Relaxed surfaces of MgSnP2 (I-42d)

Miller indices refer to the conventional cell with roughly a = 5.9 Å, c = 11.5 Å. A slab's termination, or an adsorbate's site, needn't be the most stable one. Unless it was free, the lattice is the bulk crystal's, which may come from another functional.

A (110) slab (6 Mg, 12 P and 6 Sn atoms), relaxed in r2SCAN:
24
Lattice="7.1036 0 0 -2.2054 6.7526 0 0 0 24.7784" pbc="T T F"
P 2.459 5.963 6.862
P -0.023 2.528 7.094
Sn 6.75 0.103 7.603
Mg 2.278 3.56 7.561
Mg 1.466 6.7 9.111
Sn -1.036 3.347 9.243
P -0.939 5.872 9.221
P 3.698 2.485 9.334
P 0.137 2.505 11.331
P 2.563 5.852 11.293
Sn 2.523 3.329 11.406
Mg -2.125 6.709 11.358
Mg -1.022 3.333 13.421
P -0.965 5.881 13.447
Sn 1.42 6.705 13.372
P 3.666 2.476 13.486
P 2.596 5.862 15.444
Sn -2.139 6.723 15.535
P 0.164 2.495 15.558
Mg 2.569 3.324 15.667
Mg 3.381 0.184 17.218
Sn 5.647 3.479 17.175
P -1.125 5.904 17.685
P 3.562 2.587 17.916

A (001) slab (12 Mg, 24 P and 12 Sn atoms), relaxed in r2SCAN:
48
Lattice="5.8987 0 0 0 11.7974 0 0 0 31.5703" pbc="T T F"
P 3.801 2.233 7.121
P 2.146 3.681 7.128
Sn 0.019 2.957 8.519
Sn 5.208 8.146 8.735
Mg 3.234 0.445 8.783
Mg 2.712 5.51 8.751
P 1.45 7.389 9.944
P 4.513 10.308 9.872
P 1.359 1.437 10.087
P 4.578 4.497 10.078
Mg 2.98 2.948 11.415
Mg 2.94 8.892 11.392
Sn 0.086 5.936 11.536
Sn 0.016 11.697 11.496
P 4.43 1.409 12.879
P 1.545 4.443 12.924
P 4.45 7.418 12.892
P 1.51 10.287 12.944
Mg 0.022 2.921 14.301
Sn 3.013 5.915 14.337
Mg 0.024 8.845 14.392
Sn 2.969 11.789 14.363
P 1.504 1.475 15.785
P 4.447 4.405 15.755
P 1.554 7.373 15.785
P 4.447 10.341 15.816
Sn 2.969 2.958 17.207
Mg 0.024 5.902 17.179
Sn 3.013 8.832 17.233
Mg 0.022 0.029 17.269
P 1.51 4.46 18.626
P 1.545 10.304 18.646
P 4.43 1.541 18.692
P 4.45 7.329 18.679
Sn 0.086 8.811 20.034
Sn 0.016 3.05 20.075
Mg 2.98 0.002 20.156
Mg 2.94 5.855 20.179
P 1.359 1.513 21.484
P 4.578 10.25 21.492
P 1.45 7.357 21.627
P 4.513 4.439 21.698
Mg 3.234 2.505 22.787
Sn 5.208 6.601 22.835
Mg 2.712 9.237 22.819
Sn 0.019 11.789 23.051
P 3.801 0.716 24.45
P 2.146 11.066 24.443

A (102) slab (10 Mg, 20 P and 10 Sn atoms), relaxed in r2SCAN:
40
Lattice="5.8987 0 0 0 16.4752 0 0 0 22.5854" pbc="T T F"
P 4.377 2.137 6.892
P 4.288 14.387 6.897
P 4.482 6.134 7.025
P 4.364 10.161 7.085
Mg 5.581 16.443 7.431
Mg 5.614 12.377 7.453
Sn 5.612 4 7.697
Sn 5.642 8.165 7.762
Mg 3.11 1.994 9.135
Sn 3.121 14.374 9.051
P 1.597 16.41 9.115
Mg 3.06 6.081 9.234
Sn 3.017 10.288 9.223
P 1.581 12.331 9.158
P 1.578 4.048 9.335
P 1.621 8.175 9.338
Mg 0.062 12.297 11.19
P 4.488 14.371 11.233
Sn 0.128 16.385 11.166
P 4.534 1.954 11.293
P 4.479 10.192 11.293
Sn 0.128 3.999 11.419
P 4.488 6.013 11.352
Mg 0.062 8.087 11.395
P 1.621 12.209 13.248
P 1.578 16.336 13.25
P 1.581 8.053 13.428
Sn 3.017 10.096 13.362
Mg 3.06 14.303 13.352
Mg 3.11 1.914 13.45
P 1.597 3.974 13.47
Sn 3.121 6.01 13.534
Sn 5.642 12.219 14.824
Sn 5.612 16.384 14.888
Mg 5.614 8.007 15.132
Mg 5.581 3.941 15.154
P 4.364 10.223 15.5
P 4.482 14.25 15.56
P 4.377 1.771 15.693
P 4.288 5.997 15.689

A (103) slab (16 Mg, 32 P and 16 Sn atoms), relaxed in r2SCAN with the first 22 atoms held:
64
Lattice="5.8987 0 0 0 21.1047 0 0 0 27.1771" pbc="T T F"
Mg 2.949 7.833 11.58
Mg 0 18.386 11.58
P 1.453 9.853 11.981
P 4.402 20.405 11.981
Mg 0 1.321 12.383
Mg 2.949 11.873 12.383
P 4.424 3.359 12.773
P 1.475 13.911 12.773
Sn 0 5.36 13.187
Sn 2.949 15.913 13.187
P 4.446 7.38 13.589
P 1.496 17.932 13.589
Sn 0 9.4 13.99
Sn 2.949 19.952 13.99
P 1.475 0.849 14.404
P 4.424 11.401 14.404
Mg 2.949 2.887 14.794
Mg 0 13.44 14.794
P 1.453 4.907 15.196
P 4.402 15.459 15.196
Mg 2.949 6.927 15.597
Mg 0 17.479 15.597
Sn 0.499 19.997 7.352
P 2.416 5.771 7.568
P 4.248 0.168 7.841
P 1.499 10.35 7.834
Sn 2.792 8.214 8.197
P 1.253 14.673 8.514
Mg 5.307 2.294 8.585
P 4.001 4.628 8.653
Mg 2.611 12.571 8.655
Mg 0.191 6.038 9.091
Mg 2.581 16.562 9.425
P 1.422 18.868 9.506
P 4.721 8.118 9.693
Sn 0.053 10.286 9.932
Sn 2.942 20.845 9.952
P 1.393 1.837 10.262
P 4.469 12.27 10.332
Sn 0.074 14.32 10.655
Sn 2.881 3.83 10.826
P 1.448 5.813 11.235
P 4.438 16.32 11.153
P 4.397 19.499 15.943
P 1.489 8.992 16.024
Sn 5.83 0.377 16.351
Sn 3.024 10.992 16.522
P 1.52 13.042 16.845
P 4.342 2.37 16.915
Sn 5.892 4.468 17.225
Sn 3.002 15.027 17.245
P 1.772 17.195 17.485
P 4.371 6.444 17.671
Mg 5.531 8.75 17.752
Mg 3.141 19.275 18.086
Mg 5.561 12.742 18.522
P 1.051 20.684 18.524
Mg 2.357 1.914 18.593
P 4.202 10.639 18.663
Sn 5.741 17.099 18.98
P 1.299 4.04 19.336
P 4.448 14.963 19.344
P 5.366 19.541 19.61
Sn 3.448 5.316 19.825

A (100) slab (8 Mg, 16 P and 8 Sn atoms), relaxed in r2SCAN:
32
Lattice="5.8987 0 0 0 11.5002 0 0 0 26.1174" pbc="T T F"
P 0.642 0.953 7.237
P 4.935 10.95 7.181
Sn 5.428 2.951 8.585
Sn 2.873 0.178 8.672
Mg 5.597 9.137 8.808
Mg 3.437 5.051 9.047
P 1.353 4.137 10.037
P 4.488 7.154 10.014
P 1.611 9.987 10.106
P 4.273 1.496 10.302
Sn 0.082 5.702 11.534
Mg 5.877 11.463 11.507
Sn 3.005 8.547 11.582
Mg 2.806 2.878 11.718
P 1.559 7.091 12.998
P 1.391 1.341 13.119
P 4.441 4.314 13.053
P 4.407 10.064 13.064
Mg 0.143 8.628 14.4
Sn 5.843 2.797 14.535
Mg 2.971 5.713 14.61
Sn 2.868 11.452 14.583
P 4.575 7.246 15.815
P 1.339 4.237 16.011
P 4.36 1.404 16.103
P 1.596 9.887 16.08
Mg 5.411 10.801 17.07
Mg 3.251 3.387 17.309
Sn 0.076 5.928 17.445
Sn 3.42 8.701 17.532
P 3.913 5.199 18.936
P 2.308 6.703 18.881

A (211) slab (8 Mg, 16 P and 8 Sn atoms), relaxed in r2SCAN with the first 12 atoms held:
32
Lattice="7.1036 0 0 -0.2437 10.9541 0 0 0 24.2644" pbc="T T F"
Mg 5.757 5.45 10.374
P 3.36 6.236 10.714
Mg 4.654 1.534 11.017
P 2.257 2.332 11.329
Sn 3.308 8.572 11.66
P 0.929 9.347 11.962
Sn 2.205 4.656 12.302
P 6.93 5.419 12.633
Mg 1.103 0.74 12.945
P 5.809 1.526 13.286
Mg 6.86 7.778 13.588
P 4.463 8.575 13.9
Sn 4.82 4.022 7.19
P 2.286 3.816 7.359
P 0.897 0.047 7.976
Mg 2.983 10.552 8.388
P 6.694 6.995 8.577
Mg 1.784 5.891 8.683
Sn 1.077 2.386 9.043
P 5.765 3.065 9.368
Sn -0.151 9.205 9.623
P 4.594 10.099 10.14
Sn 5.755 3.777 14.331
P 3.329 4.698 14.622
Sn 4.506 10.932 14.853
P 2.422 0.771 15.193
Mg 2.849 7.154 15.18
Mg 1.815 3.074 15.838
P 0.597 7.746 16.089
Sn 0.616 10.138 16.201
P 6.536 2.922 16.701
P 6.079 0.775 16.965
